Relaxed structures from a DFT study of pyridine adsorbed on bare Cu2O(111)

They can include metastable forms and reference structures, such as a clean host or a free molecule. Learned potentials proposed many of the starting structures, and made any amorphous part.

A slab (C5Cu64H5NO32), relaxed in r2SCAN+rVV10 with the first 48 atoms held:
107
Lattice="11.9648 0 0 -5.9824 10.3618 0 0 0 30" pbc="T T F"
O 3.5 1.739 5
O 9.482 1.739 5
O 0.509 6.92 5
O 6.491 6.92 5
Cu -1.04 2.603 5.627
Cu 4.942 2.603 5.627
Cu -4.031 7.784 5.627
Cu 1.951 7.784 5.627
Cu 3.378 0.077 5.687
Cu 9.361 0.077 5.687
Cu 2.124 2.662 5.716
Cu 8.107 2.662 5.716
Cu 0.387 5.258 5.687
Cu 6.369 5.258 5.687
Cu -0.867 7.843 5.716
Cu 5.116 7.843 5.716
O 0.505 3.472 6.111
O 6.487 3.472 6.111
O -2.486 8.653 6.111
O 3.496 8.653 6.111
Cu -2.011 4.684 6.224
Cu 3.971 4.684 6.224
Cu -5.002 9.865 6.224
Cu 0.98 9.865 6.224
O -0.15 0.395 7.472
O 5.833 0.395 7.472
O -3.141 5.576 7.472
O 2.841 5.576 7.472
Cu 0.05 3.676 7.914
Cu 6.032 3.676 7.914
Cu -2.941 8.857 7.914
Cu 3.041 8.857 7.914
Cu 1.334 1.229 8.211
Cu 4.325 1.218 8.158
Cu 7.316 1.229 8.211
Cu 10.307 1.218 8.158
Cu -1.658 6.41 8.211
Cu 1.334 6.399 8.158
Cu 4.325 6.41 8.211
Cu 7.316 6.399 8.158
Cu 2.772 3.872 8.253
Cu 8.754 3.872 8.253
Cu -0.219 9.053 8.253
Cu 5.763 9.053 8.253
O 2.842 2.11 8.836
O 8.824 2.11 8.836
O -0.149 7.291 8.836
O 5.833 7.291 8.836
O 5.804 3.926 9.739
O 2.67 8.851 9.733
O -3.209 9.101 9.74
O -0.225 3.737 9.751
Cu -1.688 4.737 10.296
Cu -4.799 9.861 10.323
Cu 1.259 9.904 10.312
Cu -0.291 2 10.399
Cu 5.817 2.21 10.439
Cu 7.3 4.82 10.377
Cu -3.153 7.391 10.44
Cu 4.159 9.691 10.444
Cu -1.699 9.973 10.373
Cu 1.272 4.559 10.472
Cu 4.288 4.686 10.487
Cu 2.728 7.147 10.474
Cu 8.77 1.849 10.662
Cu 2.957 2.098 10.667
Cu -0.224 7.035 10.659
Cu 5.869 7.319 10.669
O 5.787 0.47 11.035
O -3.142 5.654 11.035
O 11.601 0.271 11.055
O 2.741 5.43 11.194
O 8.718 1.529 12.494
O 3.086 2.078 12.511
Cu 9.084 4.445 12.467
O -0.353 6.686 12.483
O 5.95 7.383 12.509
Cu 0.018 9.641 12.485
Cu 0.68 0.294 12.631
Cu 4.624 3.064 12.78
Cu 6.065 5.551 12.752
Cu 4.212 7.959 12.775
Cu 1.368 2.652 12.867
Cu 7.399 2.759 12.867
Cu -0.374 4.878 12.858
Cu -1.664 7.915 12.894
Cu -4.462 8.307 12.89
Cu 2.539 10.098 12.893
Cu 3.069 0.29 12.964
Cu 10.273 2.408 12.965
Cu 2.873 5.298 13.027
Cu 1.175 7.597 12.972
O 6.11 3.877 13.42
O -0.199 3.219 13.573
O 2.649 8.428 13.569
O -2.937 8.971 13.603
N 2.978 5.223 14.901
H 4.735 6.313 14.892
H 1.225 4.135 15.111
C 4.009 5.818 15.529
C 2.048 4.597 15.648
C 4.149 5.802 16.903
C 2.127 4.543 17.027
H 5 6.296 17.353
H 1.353 4.025 17.579
C 3.194 5.152 17.671
H 3.279 5.123 18.75

A slab (C5Cu64H5NO32), relaxed in r2SCAN+rVV10 with the first 48 atoms held:
107
Lattice="11.9648 0 0 -5.9824 10.3618 0 0 0 30" pbc="T T F"
O 3.5 1.739 5
O 9.482 1.739 5
O 0.509 6.92 5
O 6.491 6.92 5
Cu -1.04 2.603 5.627
Cu 4.942 2.603 5.627
Cu -4.031 7.784 5.627
Cu 1.951 7.784 5.627
Cu 3.378 0.077 5.687
Cu 9.361 0.077 5.687
Cu 2.124 2.662 5.716
Cu 8.107 2.662 5.716
Cu 0.387 5.258 5.687
Cu 6.369 5.258 5.687
Cu -0.867 7.843 5.716
Cu 5.116 7.843 5.716
O 0.505 3.472 6.111
O 6.487 3.472 6.111
O -2.486 8.653 6.111
O 3.496 8.653 6.111
Cu -2.011 4.684 6.224
Cu 3.971 4.684 6.224
Cu -5.002 9.865 6.224
Cu 0.98 9.865 6.224
O -0.15 0.395 7.472
O 5.833 0.395 7.472
O -3.141 5.576 7.472
O 2.841 5.576 7.472
Cu 0.05 3.676 7.914
Cu 6.032 3.676 7.914
Cu -2.941 8.857 7.914
Cu 3.041 8.857 7.914
Cu 1.334 1.229 8.211
Cu 4.325 1.218 8.158
Cu 7.316 1.229 8.211
Cu 10.307 1.218 8.158
Cu -1.658 6.41 8.211
Cu 1.334 6.399 8.158
Cu 4.325 6.41 8.211
Cu 7.316 6.399 8.158
Cu 2.772 3.872 8.253
Cu 8.754 3.872 8.253
Cu -0.219 9.053 8.253
Cu 5.763 9.053 8.253
O 2.842 2.11 8.836
O 8.824 2.11 8.836
O -0.149 7.291 8.836
O 5.833 7.291 8.836
O 5.794 3.926 9.736
O 2.672 8.839 9.734
O -3.214 9.087 9.742
O -0.216 3.743 9.752
Cu -1.69 4.734 10.29
Cu -4.798 9.859 10.324
Cu 1.262 9.896 10.309
Cu -0.286 2.005 10.396
Cu 5.815 2.205 10.424
Cu 7.292 4.813 10.382
Cu -3.161 7.374 10.441
Cu 4.161 9.688 10.436
Cu -1.705 9.966 10.364
Cu 1.279 4.559 10.487
Cu 4.281 4.687 10.493
Cu 2.728 7.139 10.482
Cu 8.77 1.841 10.66
Cu 2.944 2.091 10.667
Cu -0.234 7.017 10.657
Cu 5.866 7.309 10.67
O 11.6 0.272 11.044
O 5.786 0.463 11.02
O -3.148 5.639 11.041
O 2.742 5.431 11.224
O 8.711 1.505 12.488
O 3.068 2.063 12.512
Cu 9.104 4.417 12.46
O -0.372 6.646 12.478
O 5.941 7.378 12.512
Cu -0.016 9.614 12.458
Cu 0.655 0.27 12.638
Cu 4.635 3.038 12.713
Cu 7.398 2.746 12.848
Cu 6.024 5.551 12.785
Cu 4.206 7.936 12.789
Cu 3.057 0.269 12.947
Cu 1.341 2.632 12.867
Cu -0.374 4.848 12.897
Cu 1.149 7.572 12.947
Cu -1.675 7.883 12.895
Cu -4.471 8.294 12.899
Cu 2.521 10.077 12.874
Cu 10.265 2.377 12.972
Cu 2.927 5.251 13.052
O 6.101 3.856 13.395
O -0.215 3.184 13.593
O 2.623 8.404 13.552
O -2.938 8.954 13.6
H 3.102 3 14.833
N 3.032 5.066 14.921
H 2.967 7.113 15.205
C 3.126 3.854 15.499
C 3.058 6.158 15.712
C 3.254 3.692 16.866
C 3.186 6.066 17.086
H 3.325 2.692 17.273
C 3.287 4.815 17.678
H 3.205 6.973 17.674
H 3.389 4.718 18.752

A slab (C5Cu64H5NO32), relaxed in r2SCAN+rVV10 with the first 48 atoms held:
107
Lattice="11.9648 0 0 -5.9824 10.3618 0 0 0 30" pbc="T T F"
O 3.5 1.739 5
O 9.482 1.739 5
O 0.509 6.92 5
O 6.491 6.92 5
Cu -1.04 2.603 5.627
Cu 4.942 2.603 5.627
Cu -4.031 7.784 5.627
Cu 1.951 7.784 5.627
Cu 3.378 0.077 5.687
Cu 9.361 0.077 5.687
Cu 2.124 2.662 5.716
Cu 8.107 2.662 5.716
Cu 0.387 5.258 5.687
Cu 6.369 5.258 5.687
Cu -0.867 7.843 5.716
Cu 5.116 7.843 5.716
O 0.505 3.472 6.111
O 6.487 3.472 6.111
O -2.486 8.653 6.111
O 3.496 8.653 6.111
Cu -2.011 4.684 6.224
Cu 3.971 4.684 6.224
Cu -5.002 9.865 6.224
Cu 0.98 9.865 6.224
O -0.15 0.395 7.472
O 5.833 0.395 7.472
O -3.141 5.576 7.472
O 2.841 5.576 7.472
Cu 0.05 3.676 7.914
Cu 6.032 3.676 7.914
Cu -2.941 8.857 7.914
Cu 3.041 8.857 7.914
Cu 1.334 1.229 8.211
Cu 4.325 1.218 8.158
Cu 7.316 1.229 8.211
Cu 10.307 1.218 8.158
Cu -1.658 6.41 8.211
Cu 1.334 6.399 8.158
Cu 4.325 6.41 8.211
Cu 7.316 6.399 8.158
Cu 2.772 3.872 8.253
Cu 8.754 3.872 8.253
Cu -0.219 9.053 8.253
Cu 5.763 9.053 8.253
O 2.842 2.11 8.836
O 8.824 2.11 8.836
O -0.149 7.291 8.836
O 5.833 7.291 8.836
O 5.721 3.903 9.737
O -3.269 8.933 9.742
O 2.682 9.094 9.721
O -0.176 3.662 9.755
Cu 1.264 4.701 10.302
Cu 7.315 4.675 10.31
Cu -1.776 9.911 10.269
Cu 5.694 2.195 10.444
Cu 4.228 4.79 10.378
Cu -3.168 7.197 10.386
Cu 2.701 7.378 10.418
Cu 1.208 10.001 10.382
Cu -0.204 1.957 10.488
Cu -1.647 4.53 10.451
Cu -4.753 9.758 10.479
Cu 4.202 9.851 10.474
Cu 2.802 1.851 10.66
Cu 8.7 2.136 10.666
Cu -0.217 7.018 10.66
Cu 5.631 7.255 10.662
O 5.662 0.457 11.037
O -3.11 5.468 11.042
O 2.715 5.641 11.023
O 11.717 0.242 11.21
Cu -0.607 9.582 12.438
O 2.872 1.477 12.482
O 8.55 2.204 12.503
Cu 2.514 4.448 12.475
O -0.223 6.681 12.492
O 5.422 7.236 12.501
Cu 7.821 5.473 12.625
Cu 8.444 0.375 12.741
Cu 3.872 8.212 12.729
Cu 10.283 2.74 12.844
Cu 1.097 7.916 12.848
Cu -3.088 10.024 12.84
Cu 4.184 2.711 12.889
Cu 6.993 3.118 12.883
Cu -0.015 4.893 12.903
Cu 7.126 7.824 12.908
Cu 11.604 0.077 13.045
Cu 1.351 2.404 12.958
Cu 5.431 5.447 12.955
Cu -1.778 7.556 12.966
O 2.393 9.043 13.377
O -0.107 3.228 13.594
O 5.46 3.767 13.595
O -3.259 8.379 13.582
N 5.628 10.271 14.918
H 1.66 0.364 15.028
H 3.619 9.769 15.007
C 0.78 0.118 15.611
C 4.511 9.947 15.6
C 0.841 0.011 16.988
C 4.501 9.825 16.977
H 1.782 0.185 17.491
H 3.577 9.56 17.474
C 5.673 10.039 17.688
H 5.691 9.945 18.767

A slab (C5Cu64H5NO32), relaxed in r2SCAN+rVV10 with the first 48 atoms held:
107
Lattice="11.9648 0 0 -5.9824 10.3618 0 0 0 30" pbc="T T F"
O 3.5 1.739 5
O 9.482 1.739 5
O 0.509 6.92 5
O 6.491 6.92 5
Cu -1.04 2.603 5.627
Cu 4.942 2.603 5.627
Cu -4.031 7.784 5.627
Cu 1.951 7.784 5.627
Cu 3.378 0.077 5.687
Cu 9.361 0.077 5.687
Cu 2.124 2.662 5.716
Cu 8.107 2.662 5.716
Cu 0.387 5.258 5.687
Cu 6.369 5.258 5.687
Cu -0.867 7.843 5.716
Cu 5.116 7.843 5.716
O 0.505 3.472 6.111
O 6.487 3.472 6.111
O -2.486 8.653 6.111
O 3.496 8.653 6.111
Cu -2.011 4.684 6.224
Cu 3.971 4.684 6.224
Cu -5.002 9.865 6.224
Cu 0.98 9.865 6.224
O -0.15 0.395 7.472
O 5.833 0.395 7.472
O -3.141 5.576 7.472
O 2.841 5.576 7.472
Cu 0.05 3.676 7.914
Cu 6.032 3.676 7.914
Cu -2.941 8.857 7.914
Cu 3.041 8.857 7.914
Cu 1.334 1.229 8.211
Cu 4.325 1.218 8.158
Cu 7.316 1.229 8.211
Cu 10.307 1.218 8.158
Cu -1.658 6.41 8.211
Cu 1.334 6.399 8.158
Cu 4.325 6.41 8.211
Cu 7.316 6.399 8.158
Cu 2.772 3.872 8.253
Cu 8.754 3.872 8.253
Cu -0.219 9.053 8.253
Cu 5.763 9.053 8.253
O 2.842 2.11 8.836
O 8.824 2.11 8.836
O -0.149 7.291 8.836
O 5.833 7.291 8.836
O 5.721 3.911 9.736
O -3.262 8.933 9.744
O 2.678 9.103 9.719
O -0.172 3.668 9.756
Cu 1.267 4.707 10.306
Cu 7.316 4.678 10.31
Cu -1.772 9.913 10.275
Cu 5.693 2.204 10.444
Cu 4.228 4.798 10.378
Cu -3.163 7.198 10.387
Cu 2.7 7.39 10.421
Cu 1.205 10.007 10.386
Cu -0.2 1.961 10.485
Cu -1.643 4.533 10.454
Cu -4.747 9.759 10.475
Cu 4.201 9.855 10.469
Cu 2.804 1.854 10.659
Cu 8.697 2.145 10.665
Cu -0.214 7.032 10.662
Cu 5.63 7.266 10.662
O 5.661 0.468 11.04
O -3.109 5.47 11.044
O 2.717 5.653 11.022
O 11.719 0.243 11.199
O 2.871 1.497 12.484
O 8.546 2.223 12.502
Cu 2.52 4.481 12.489
O -0.221 6.714 12.495
O 5.417 7.259 12.501
Cu -0.609 9.613 12.457
Cu 7.812 5.501 12.619
Cu 3.872 8.238 12.744
Cu 8.442 0.395 12.752
Cu 10.28 2.764 12.831
Cu -3.093 10.044 12.845
Cu 1.349 2.434 12.943
Cu 4.182 2.733 12.89
Cu 6.989 3.14 12.88
Cu -0.015 4.925 12.898
Cu 7.119 7.848 12.913
Cu 1.1 7.947 12.859
Cu 11.615 0.107 13.035
Cu 5.424 5.471 12.956
Cu -1.781 7.582 12.969
O 2.397 9.068 13.399
O -0.11 3.257 13.581
O 5.457 3.789 13.594
O -3.264 8.399 13.586
N 11.625 0.027 14.913
H 1.657 0.561 14.994
H 3.652 9.825 15.031
C 0.78 0.338 15.592
C 4.531 10.087 15.612
C 0.828 0.367 16.973
C 4.509 10.099 16.996
H 1.756 0.625 17.464
H 3.59 9.851 17.509
C 11.646 0.065 17.692
H 11.652 0.083 18.775

A slab (C5Cu64H5NO32), relaxed in r2SCAN+rVV10 with the first 48 atoms held:
107
Lattice="11.9648 0 0 -5.9824 10.3618 0 0 0 30" pbc="T T F"
O 3.5 1.739 5
O 9.482 1.739 5
O 0.509 6.92 5
O 6.491 6.92 5
Cu -1.04 2.603 5.627
Cu 4.942 2.603 5.627
Cu -4.031 7.784 5.627
Cu 1.951 7.784 5.627
Cu 3.378 0.077 5.687
Cu 9.361 0.077 5.687
Cu 2.124 2.662 5.716
Cu 8.107 2.662 5.716
Cu 0.387 5.258 5.687
Cu 6.369 5.258 5.687
Cu -0.867 7.843 5.716
Cu 5.116 7.843 5.716
O 0.505 3.472 6.111
O 6.487 3.472 6.111
O -2.486 8.653 6.111
O 3.496 8.653 6.111
Cu -2.011 4.684 6.224
Cu 3.971 4.684 6.224
Cu -5.002 9.865 6.224
Cu 0.98 9.865 6.224
O -0.15 0.395 7.472
O 5.833 0.395 7.472
O -3.141 5.576 7.472
O 2.841 5.576 7.472
Cu 0.05 3.676 7.914
Cu 6.032 3.676 7.914
Cu -2.941 8.857 7.914
Cu 3.041 8.857 7.914
Cu 1.334 1.229 8.211
Cu 4.325 1.218 8.158
Cu 7.316 1.229 8.211
Cu 10.307 1.218 8.158
Cu -1.658 6.41 8.211
Cu 1.334 6.399 8.158
Cu 4.325 6.41 8.211
Cu 7.316 6.399 8.158
Cu 2.772 3.872 8.253
Cu 8.754 3.872 8.253
Cu -0.219 9.053 8.253
Cu 5.763 9.053 8.253
O 2.842 2.11 8.836
O 8.824 2.11 8.836
O -0.149 7.291 8.836
O 5.833 7.291 8.836
O 5.675 3.612 9.738
O -0.209 3.907 9.746
O 2.753 9.138 9.731
O -3.149 8.943 9.761
Cu -1.801 4.678 10.309
Cu 4.272 4.693 10.297
Cu -4.651 9.911 10.269
Cu -0.159 2.187 10.433
Cu 7.157 4.493 10.425
Cu 1.298 4.803 10.351
Cu -3.257 7.196 10.383
Cu 2.813 7.412 10.408
Cu 4.28 9.993 10.354
Cu 5.712 1.92 10.524
Cu 1.253 9.895 10.537
Cu -1.672 9.737 10.578
Cu 2.746 1.826 10.656
Cu 8.89 2.163 10.665
Cu 5.777 7.011 10.65
Cu -0.028 7.3 10.666
O -0.16 0.436 10.995
O 8.611 5.457 11.025
O 2.822 5.662 10.98
O 5.739 0.259 11.383
Cu 2.944 4.467 12.439
Cu 6.138 9.595 12.424
O 2.59 1.462 12.478
O 8.983 2.243 12.506
O 5.703 6.672 12.472
O 0.135 7.297 12.508
Cu -2.292 5.498 12.597
Cu 9.054 0.41 12.748
Cu 7.233 2.762 12.768
Cu 5.51 4.883 12.833
Cu 4.425 7.937 12.825
Cu 1.685 8.274 12.754
Cu 4.111 2.416 12.888
Cu 1.322 2.722 12.914
Cu -1.435 3.167 12.899
Cu 7.268 7.534 12.918
Cu -1.599 7.831 12.855
Cu -3.382 10.023 12.903
Cu 0.111 5.506 12.952
Cu 6.389 0.184 13.179
O 3.18 9.088 13.395
O 5.621 3.204 13.472
O -3.204 8.326 13.514
O 0.089 3.831 13.61
H 5.423 1.667 15.047
C 6.865 0.057 15.225
C 5.563 0.597 15.163
H 7.732 0.709 15.22
N -1.536 10.229 15.389
H 2.005 8.618 15.646
C 1.017 9.053 15.564
C -1.374 8.95 15.707
C -0.124 8.321 15.812
H -2.284 8.389 15.887
H -0.069 7.274 16.085

A slab (C5Cu64H5NO32), relaxed in r2SCAN+rVV10 with the first 48 atoms held:
107
Lattice="11.9648 0 0 -5.9824 10.3618 0 0 0 30" pbc="T T F"
O 3.5 1.739 5
O 9.482 1.739 5
O 0.509 6.92 5
O 6.491 6.92 5
Cu -1.04 2.603 5.627
Cu 4.942 2.603 5.627
Cu -4.031 7.784 5.627
Cu 1.951 7.784 5.627
Cu 3.378 0.077 5.687
Cu 9.361 0.077 5.687
Cu 2.124 2.662 5.716
Cu 8.107 2.662 5.716
Cu 0.387 5.258 5.687
Cu 6.369 5.258 5.687
Cu -0.867 7.843 5.716
Cu 5.116 7.843 5.716
O 0.505 3.472 6.111
O 6.487 3.472 6.111
O -2.486 8.653 6.111
O 3.496 8.653 6.111
Cu -2.011 4.684 6.224
Cu 3.971 4.684 6.224
Cu -5.002 9.865 6.224
Cu 0.98 9.865 6.224
O -0.15 0.395 7.472
O 5.833 0.395 7.472
O -3.141 5.576 7.472
O 2.841 5.576 7.472
Cu 0.05 3.676 7.914
Cu 6.032 3.676 7.914
Cu -2.941 8.857 7.914
Cu 3.041 8.857 7.914
Cu 1.334 1.229 8.211
Cu 4.325 1.218 8.158
Cu 7.316 1.229 8.211
Cu 10.307 1.218 8.158
Cu -1.658 6.41 8.211
Cu 1.334 6.399 8.158
Cu 4.325 6.41 8.211
Cu 7.316 6.399 8.158
Cu 2.772 3.872 8.253
Cu 8.754 3.872 8.253
Cu -0.219 9.053 8.253
Cu 5.763 9.053 8.253
O 2.842 2.11 8.836
O 8.824 2.11 8.836
O -0.149 7.291 8.836
O 5.833 7.291 8.836
O -0.322 3.669 9.733
O 5.762 3.921 9.739
O -3.172 9.104 9.739
O 2.764 8.916 9.751
Cu -1.734 4.721 10.311
Cu 4.173 4.681 10.323
Cu 1.302 9.918 10.297
Cu 5.818 2.21 10.441
Cu 1.167 4.509 10.443
Cu 7.272 4.791 10.373
Cu 2.699 7.18 10.399
Cu -3.159 7.389 10.44
Cu -1.675 9.999 10.376
Cu -0.264 1.965 10.473
Cu 4.261 9.739 10.471
Cu -4.687 9.865 10.487
Cu 8.748 1.854 10.659
Cu 2.877 2.133 10.669
Cu -0.208 7.025 10.661
Cu 5.945 7.278 10.667
O 5.83 0.473 11.034
O -3.188 5.649 11.036
O 2.625 5.451 11.056
O 11.713 0.248 11.193
O 8.617 1.502 12.482
O 2.96 2.194 12.51
Cu 8.992 4.454 12.483
O -0.265 6.699 12.492
O 6.069 7.258 12.511
Cu 0.097 9.619 12.463
Cu 3.666 5.467 12.633
Cu 3.076 0.363 12.756
Cu 1.223 2.767 12.781
Cu -4.355 8.242 12.781
Cu 7.307 2.732 12.892
Cu 4.511 3.122 12.89
Cu -0.454 4.907 12.894
Cu 4.35 7.83 12.863
Cu -1.581 7.931 12.869
Cu 2.607 10.055 12.851
Cu 11.829 0.11 13.026
Cu 10.147 2.41 12.972
Cu 6.055 5.471 12.963
Cu 1.287 7.583 12.961
O -2.869 9.05 13.425
O -0.342 3.236 13.57
O 6.035 3.79 13.602
O 2.78 8.395 13.566
N 11.922 0.023 14.9
H 1.74 1.068 14.907
H 4.161 9.334 15.093
C 0.999 0.587 15.537
C 4.99 9.775 15.637
C 1.133 0.556 16.912
C 5.063 9.707 17.016
H 1.995 1.023 17.369
H 4.275 9.202 17.56
C -5.823 10.285 17.669
H -5.743 10.243 18.749

A slab (C5Cu64H5NO32), relaxed in r2SCAN+rVV10 with the first 48 atoms held:
107
Lattice="11.9648 0 0 -5.9824 10.3618 0 0 0 30" pbc="T T F"
O 3.5 1.739 5
O 9.482 1.739 5
O 0.509 6.92 5
O 6.491 6.92 5
Cu -1.04 2.603 5.627
Cu 4.942 2.603 5.627
Cu -4.031 7.784 5.627
Cu 1.951 7.784 5.627
Cu 3.378 0.077 5.687
Cu 9.361 0.077 5.687
Cu 2.124 2.662 5.716
Cu 8.107 2.662 5.716
Cu 0.387 5.258 5.687
Cu 6.369 5.258 5.687
Cu -0.867 7.843 5.716
Cu 5.116 7.843 5.716
O 0.505 3.472 6.111
O 6.487 3.472 6.111
O -2.486 8.653 6.111
O 3.496 8.653 6.111
Cu -2.011 4.684 6.224
Cu 3.971 4.684 6.224
Cu -5.002 9.865 6.224
Cu 0.98 9.865 6.224
O -0.15 0.395 7.472
O 5.833 0.395 7.472
O -3.141 5.576 7.472
O 2.841 5.576 7.472
Cu 0.05 3.676 7.914
Cu 6.032 3.676 7.914
Cu -2.941 8.857 7.914
Cu 3.041 8.857 7.914
Cu 1.334 1.229 8.211
Cu 4.325 1.218 8.158
Cu 7.316 1.229 8.211
Cu 10.307 1.218 8.158
Cu -1.658 6.41 8.211
Cu 1.334 6.399 8.158
Cu 4.325 6.41 8.211
Cu 7.316 6.399 8.158
Cu 2.772 3.872 8.253
Cu 8.754 3.872 8.253
Cu -0.219 9.053 8.253
Cu 5.763 9.053 8.253
O 2.842 2.11 8.836
O 8.824 2.11 8.836
O -0.149 7.291 8.836
O 5.833 7.291 8.836
O -0.322 3.666 9.733
O 5.761 3.919 9.739
O -3.174 9.101 9.739
O 2.766 8.916 9.751
Cu -1.734 4.718 10.31
Cu 4.173 4.68 10.325
Cu 1.303 9.918 10.293
Cu 5.816 2.208 10.44
Cu 1.167 4.506 10.443
Cu 7.271 4.79 10.374
Cu 2.699 7.179 10.397
Cu -3.16 7.385 10.439
Cu -1.677 9.998 10.372
Cu -0.266 1.963 10.475
Cu 4.262 9.738 10.473
Cu -4.688 9.864 10.487
Cu 8.748 1.854 10.659
Cu 2.875 2.133 10.669
Cu -0.21 7.021 10.661
Cu 5.942 7.277 10.668
O 5.828 0.47 11.031
O -3.188 5.645 11.036
O 2.624 5.45 11.055
O 11.713 0.246 11.196
O 8.613 1.497 12.48
O 2.957 2.191 12.51
Cu 8.992 4.447 12.48
O -0.269 6.688 12.491
O 6.065 7.256 12.513
Cu 0.091 9.606 12.451
Cu 3.662 5.465 12.635
Cu 3.073 0.358 12.749
Cu 1.22 2.756 12.795
Cu -4.358 8.239 12.783
Cu 2.597 10.047 12.839
Cu 7.303 2.728 12.888
Cu 4.507 3.119 12.889
Cu -0.457 4.896 12.898
Cu 4.348 7.828 12.873
Cu -1.585 7.92 12.866
Cu 11.84 0.102 13.029
Cu 10.143 2.402 12.973
Cu 6.052 5.468 12.962
Cu 1.283 7.573 12.958
O -2.868 9.046 13.422
O -0.347 3.227 13.576
O 6.032 3.786 13.599
O 2.772 8.391 13.563
N 11.908 0.024 14.905
H 1.827 0.875 14.93
H 4.055 9.505 15.079
C 1.02 0.503 15.553
C 4.903 9.895 15.633
C 1.112 0.511 16.932
C 4.928 9.874 17.015
H 2.004 0.905 17.401
H 4.081 9.467 17.55
C 0.057 0.009 17.681
H 0.102 0.004 18.763

A slab (C5Cu64H5NO32), relaxed in r2SCAN+rVV10 with the first 48 atoms held:
107
Lattice="11.9648 0 0 -5.9824 10.3618 0 0 0 30" pbc="T T F"
O 3.5 1.739 5
O 9.482 1.739 5
O 0.509 6.92 5
O 6.491 6.92 5
Cu -1.04 2.603 5.627
Cu 4.942 2.603 5.627
Cu -4.031 7.784 5.627
Cu 1.951 7.784 5.627
Cu 3.378 0.077 5.687
Cu 9.361 0.077 5.687
Cu 2.124 2.662 5.716
Cu 8.107 2.662 5.716
Cu 0.387 5.258 5.687
Cu 6.369 5.258 5.687
Cu -0.867 7.843 5.716
Cu 5.116 7.843 5.716
O 0.505 3.472 6.111
O 6.487 3.472 6.111
O -2.486 8.653 6.111
O 3.496 8.653 6.111
Cu -2.011 4.684 6.224
Cu 3.971 4.684 6.224
Cu -5.002 9.865 6.224
Cu 0.98 9.865 6.224
O -0.15 0.395 7.472
O 5.833 0.395 7.472
O -3.141 5.576 7.472
O 2.841 5.576 7.472
Cu 0.05 3.676 7.914
Cu 6.032 3.676 7.914
Cu -2.941 8.857 7.914
Cu 3.041 8.857 7.914
Cu 1.334 1.229 8.211
Cu 4.325 1.218 8.158
Cu 7.316 1.229 8.211
Cu 10.307 1.218 8.158
Cu -1.658 6.41 8.211
Cu 1.334 6.399 8.158
Cu 4.325 6.41 8.211
Cu 7.316 6.399 8.158
Cu 2.772 3.872 8.253
Cu 8.754 3.872 8.253
Cu -0.219 9.053 8.253
Cu 5.763 9.053 8.253
O 2.842 2.11 8.836
O 8.824 2.11 8.836
O -0.149 7.291 8.836
O 5.833 7.291 8.836
O -0.324 3.667 9.734
O 5.759 3.92 9.74
O -3.17 9.11 9.738
O 2.771 8.922 9.752
Cu -1.734 4.72 10.315
Cu 4.172 4.68 10.33
Cu 1.305 9.921 10.291
Cu 5.814 2.21 10.442
Cu 1.164 4.513 10.439
Cu 7.269 4.794 10.37
Cu 2.7 7.184 10.395
Cu -3.157 7.393 10.431
Cu -1.675 10.003 10.377
Cu -0.265 1.966 10.481
Cu 4.268 9.745 10.475
Cu -4.684 9.871 10.487
Cu 8.747 1.85 10.658
Cu 2.865 2.148 10.669
Cu -0.2 7.027 10.662
Cu 5.935 7.284 10.669
O 5.83 0.472 11.036
O -3.189 5.654 11.027
O 2.622 5.455 11.052
O 11.72 0.25 11.203
O 8.615 1.504 12.48
O 2.941 2.22 12.509
Cu 8.979 4.479 12.492
O -0.253 6.707 12.494
O 6.066 7.272 12.514
Cu 0.12 9.615 12.457
Cu 3.659 5.511 12.631
Cu 3.055 0.392 12.749
Cu 1.206 2.759 12.828
Cu -4.349 8.244 12.757
Cu 2.609 10.051 12.843
Cu 7.303 2.74 12.878
Cu 4.496 3.146 12.879
Cu -0.458 4.918 12.901
Cu -1.573 7.939 12.855
Cu 4.36 7.856 12.914
Cu 11.825 0.102 13.038
Cu 10.137 2.431 12.956
Cu 6.053 5.482 12.955
Cu 1.301 7.585 12.972
O -2.864 9.065 13.399
O -0.364 3.251 13.588
O 6.03 3.798 13.585
O 2.78 8.408 13.591
N 11.829 0.019 14.916
H 9.803 0.426 15.016
H -4.1 9.922 15.016
C 10.7 0.266 15.605
C -4.984 10.145 15.605
C 10.665 0.298 16.986
C -4.948 10.165 16.988
H 9.728 0.499 17.487
H -4.011 9.97 17.492
C 11.835 0.068 17.695
H 11.838 0.089 18.778
